Relaxed point defects in Mn3Fe2Si3 (P63/mcm)

Each is one defect in a periodic cell, named by the atoms that it adds and removes. Nearby atoms may have rearranged, and its site needn't be the most stable one. Unless it was free, the lattice is the bulk crystal's, which may come from another functional.

One Mn vacancy (Fe24Mn35Si36, net moment 151.6 μB), relaxed in r2SCAN:
95
Lattice="0 0 9.4029 10.3783 5.9919 0 -10.3783 5.9919 0" pbc="T T T"
Fe -3.463 2 0.001
Fe 0.016 3.984 0.009
Fe 6.916 3.992 0.001
Fe 0.016 8 0.009
Mn -0.826 1.417 1.175
Si 1.415 2.233 1.175
Si -2.068 3.58 1.175
Si 4.848 3.576 1.175
Mn 2.599 4.507 1.175
Mn -4.295 4.587 1.175
Si -6.345 5.992 1.175
Mn -1.795 5.992 1.175
Si 0.689 5.992 1.175
Mn 5.089 5.992 1.175
Si 7.593 5.992 1.175
Mn -4.295 7.397 1.175
Mn 2.599 7.477 1.175
Si -2.068 8.404 1.175
Si 4.848 8.408 1.175
Si 1.415 9.751 1.175
Mn -0.826 10.567 1.175
Fe 0.016 3.984 2.342
Fe 0.016 8 2.342
Fe -3.463 2 2.35
Fe 3.466 2.002 2.356
Fe -6.912 3.99 2.356
Fe 6.916 3.992 2.35
Mn 0.813 1.424 3.529
Si -1.391 2.408 3.521
Si -4.849 3.583 3.526
Si 2.069 3.57 3.531
Mn -2.629 4.569 3.525
Mn 4.286 4.561 3.523
Si -7.613 5.992 3.472
Mn -5.122 5.992 3.524
Si -0.662 5.992 3.52
Mn 1.828 5.992 3.523
Si 6.247 5.992 3.526
Mn 8.732 5.992 3.528
Mn -2.629 7.415 3.525
Mn 4.286 7.422 3.523
Si -4.849 8.4 3.526
Si 2.069 8.414 3.531
Si -1.391 9.575 3.521
Mn 0.813 10.56 3.529
Fe -3.46 2 4.701
Fe -6.917 4 4.703
Fe 0.003 3.993 4.698
Fe -6.917 7.984 4.703
Fe 0.003 7.99 4.698
Fe -3.46 9.984 4.701
Mn -0.826 1.43 5.877
Si 1.391 2.41 5.877
Si -2.064 3.582 5.877
Si 4.853 3.576 5.877
Mn -4.28 4.57 5.877
Mn 2.64 4.562 5.877
Mn -8.745 5.992 5.877
Si -6.252 5.992 5.877
Mn -1.804 5.992 5.877
Si 0.681 5.992 5.877
Mn 5.108 5.992 5.877
Si 7.596 5.992 5.877
Mn -4.28 7.414 5.877
Mn 2.64 7.422 5.877
Si -2.064 8.402 5.877
Si 4.853 8.407 5.877
Si 1.391 9.574 5.877
Mn -0.826 10.554 5.877
Fe -3.46 2 7.052
Fe -6.917 4 7.05
Fe 0.003 3.993 7.055
Fe -6.917 7.984 7.05
Fe 0.003 7.99 7.055
Fe -3.46 9.984 7.052
Mn 0.813 1.424 8.225
Si -1.391 2.408 8.232
Si -4.849 3.583 8.228
Si 2.069 3.57 8.222
Mn -2.629 4.569 8.229
Mn 4.286 4.561 8.231
Mn -5.122 5.992 8.23
Si -0.662 5.992 8.234
Mn 1.828 5.992 8.231
Si 6.247 5.992 8.228
Mn 8.732 5.992 8.226
Mn -2.629 7.415 8.229
Mn 4.286 7.422 8.231
Si -4.849 8.4 8.228
Si 2.069 8.414 8.222
Si -1.391 9.575 8.232
Mn 0.813 10.56 8.225
Si -7.613 5.992 8.282
Fe 3.466 2.002 9.398
Fe -6.912 3.99 9.398

One Fe vacancy (Fe23Mn36Si36, net moment 153.3 μB), relaxed in r2SCAN:
95
Lattice="0 0 9.4029 10.3783 5.9919 0 -10.3783 5.9919 0" pbc="T T T"
Fe -3.423 2.018 0
Fe 3.423 2.018 0
Fe 6.919 3.995 0.005
Fe 0 7.947 0
Mn -0.838 1.441 1.198
Si 1.343 2.447 1.159
Si -2.012 3.605 1.159
Si 4.845 3.582 1.178
Mn 2.63 4.546 1.198
Mn -4.264 4.57 1.178
Si 0.669 5.931 1.159
Mn -8.745 6.006 1.178
Si -6.246 5.993 1.169
Mn -1.792 5.997 1.198
Mn 5.112 5.994 1.177
Si 7.599 5.997 1.178
Mn -4.287 7.422 1.177
Mn 2.631 7.4 1.178
Si -2.065 8.397 1.178
Si 4.854 8.405 1.169
Si 1.393 9.57 1.169
Mn -0.825 10.552 1.177
Fe -3.459 2.011 2.35
Fe 3.447 1.99 2.35
Fe 0 3.995 2.285
Fe 0.012 7.982 2.35
Fe -6.919 3.995 2.351
Fe 6.919 3.995 2.355
Mn 0.824 1.426 3.533
Si -1.385 2.425 3.515
Si -4.849 3.584 3.525
Si 2.052 3.58 3.515
Mn -2.637 4.565 3.533
Mn 4.278 4.561 3.529
Si -7.598 5.993 3.525
Mn -5.111 5.993 3.522
Si -0.667 5.979 3.515
Mn 1.812 5.993 3.533
Si 6.242 5.994 3.525
Mn 8.729 5.999 3.529
Mn -2.629 7.416 3.529
Mn 4.286 7.422 3.522
Si -4.853 8.4 3.525
Si 2.069 8.4 3.525
Si -1.389 9.573 3.525
Mn 0.825 10.553 3.522
Fe -3.458 1.998 4.701
Fe 3.458 1.998 4.701
Fe -6.919 3.995 4.7
Fe 0 3.995 4.701
Fe 6.919 3.995 4.703
Fe 0 7.987 4.701
Mn -0.824 1.426 5.87
Si 1.385 2.425 5.888
Si -2.052 3.58 5.888
Si 4.849 3.584 5.878
Mn -4.278 4.561 5.874
Mn 2.637 4.565 5.87
Mn -8.729 5.999 5.874
Si -6.242 5.994 5.878
Mn -1.812 5.993 5.87
Si 0.667 5.979 5.888
Mn 5.111 5.993 5.88
Si 7.598 5.993 5.878
Mn -4.286 7.422 5.88
Mn 2.629 7.416 5.874
Si -2.069 8.4 5.878
Si 4.853 8.4 5.878
Si 1.389 9.573 5.878
Mn -0.825 10.553 5.88
Fe -6.919 3.995 7.048
Fe -3.447 1.99 7.053
Fe 3.459 2.011 7.053
Fe 0 3.995 7.118
Fe 6.919 3.995 7.052
Fe -0.012 7.982 7.053
Mn 0.838 1.441 8.205
Si -1.343 2.447 8.244
Si -4.845 3.582 8.225
Si 2.012 3.605 8.244
Mn -2.63 4.546 8.205
Mn 4.264 4.57 8.225
Si -0.669 5.931 8.244
Si -7.599 5.997 8.225
Mn -5.112 5.994 8.226
Mn 1.792 5.997 8.205
Si 6.246 5.993 8.234
Mn 8.745 6.006 8.225
Mn -2.631 7.4 8.225
Mn 4.287 7.422 8.226
Si -4.854 8.405 8.234
Si 2.065 8.397 8.225
Si -1.393 9.57 8.234
Mn 0.825 10.552 8.226
Fe -6.919 3.995 9.398

One Si vacancy (Fe24Mn36Si35, net moment 157.1 μB), relaxed in r2SCAN:
95
Lattice="0 0 9.4029 10.3783 5.9919 0 -10.3783 5.9919 0" pbc="T T T"
Fe 0.001 3.986 0.003
Fe 0.001 7.997 0.003
Mn -0.812 1.416 1.175
Si 1.403 2.372 1.175
Si -2.081 3.578 1.175
Si 4.849 3.584 1.175
Mn -4.333 4.579 1.175
Mn 2.624 4.553 1.175
Mn -8.433 5.992 1.175
Mn -1.828 5.992 1.175
Si 0.671 5.992 1.175
Mn 5.105 5.992 1.175
Si 7.598 5.992 1.175
Mn -4.333 7.405 1.175
Mn 2.624 7.431 1.175
Si -2.081 8.406 1.175
Si 4.849 8.4 1.175
Si 1.403 9.612 1.175
Mn -0.812 10.568 1.175
Fe 0.001 3.986 2.347
Fe 0.001 7.997 2.347
Fe 3.467 2.013 2.352
Fe 6.918 3.998 2.353
Fe 6.918 7.986 2.353
Fe 3.467 9.971 2.352
Mn 0.828 1.413 3.524
Si -1.389 2.406 3.525
Si -4.854 3.589 3.525
Si 2.064 3.577 3.529
Mn -2.637 4.564 3.519
Mn 4.281 4.556 3.523
Si -7.558 5.992 3.513
Si -0.677 5.992 3.523
Mn 1.808 5.992 3.53
Si 6.237 5.992 3.529
Mn 8.719 5.992 3.528
Mn -2.637 7.42 3.519
Mn 4.281 7.428 3.523
Si -4.854 8.395 3.525
Si 2.064 8.407 3.529
Si -1.389 9.577 3.525
Mn 0.828 10.57 3.524
Mn -5.107 5.992 3.571
Fe 3.459 2.002 4.704
Fe -0.003 3.996 4.701
Fe 6.917 3.995 4.701
Fe -0.003 7.988 4.701
Fe 6.917 7.988 4.701
Fe 3.459 9.982 4.704
Mn -0.825 1.424 5.877
Si 1.391 2.411 5.877
Si -2.067 3.58 5.877
Si 4.849 3.582 5.877
Mn -4.284 4.559 5.877
Mn 2.632 4.566 5.877
Mn -8.723 5.992 5.877
Si -6.247 5.992 5.877
Mn -1.816 5.992 5.877
Si 0.671 5.992 5.877
Mn 5.1 5.992 5.877
Si 7.589 5.992 5.877
Mn -4.284 7.425 5.877
Mn 2.632 7.418 5.877
Si -2.067 8.404 5.877
Si 4.849 8.401 5.877
Si 1.391 9.573 5.877
Mn -0.825 10.56 5.877
Fe 3.459 2.002 7.05
Fe 3.459 9.982 7.05
Fe -0.003 3.996 7.053
Fe 6.917 3.995 7.052
Fe -0.003 7.988 7.053
Fe 6.917 7.988 7.052
Mn 0.828 1.413 8.23
Si -1.389 2.406 8.229
Si -4.854 3.589 8.229
Si 2.064 3.577 8.225
Mn -2.637 4.564 8.235
Mn 4.281 4.556 8.231
Si -7.558 5.992 8.24
Mn -5.107 5.992 8.183
Si -0.677 5.992 8.231
Mn 1.808 5.992 8.224
Si 6.237 5.992 8.225
Mn 8.719 5.992 8.226
Mn -2.637 7.42 8.235
Mn 4.281 7.428 8.231
Si -4.854 8.395 8.229
Si 2.064 8.407 8.225
Si -1.389 9.577 8.229
Mn 0.828 10.57 8.23
Fe 3.467 2.013 9.402
Fe 6.918 3.998 9.401
Fe 6.918 7.986 9.401
Fe 3.467 9.971 9.402
